Relaxed surfaces of CuPZr2Si2Se (P4/nmm)

Miller indices refer to the conventional cell with roughly a = 3.6 Å, c = 18.2 Å. A slab's termination, or an adsorbate's site, needn't be the most stable one. Unless it was free, the lattice is the bulk crystal's, which may come from another functional.

A (001) slab (2 Cu, 2 P, 2 Se, 4 Si and 4 Zr atoms), relaxed in r2SCAN:
14
Lattice="3.5832 0 0 0 3.5832 0 0 0 30.9793" pbc="T T F"
Se 2.687 2.687 7.438
Zr 0.896 0.896 8.584
Si 2.687 0.896 10.741
Si 0.896 2.687 10.741
Zr 2.687 2.687 12.914
P 0.896 0.896 13.883
Cu 2.687 0.896 15.49
Cu 0.896 2.687 15.49
P 2.687 2.687 17.096
Zr 0.896 0.896 18.065
Si 2.687 0.896 20.239
Si 0.896 2.687 20.239
Zr 2.687 2.687 22.395
Se 0.896 0.896 23.541
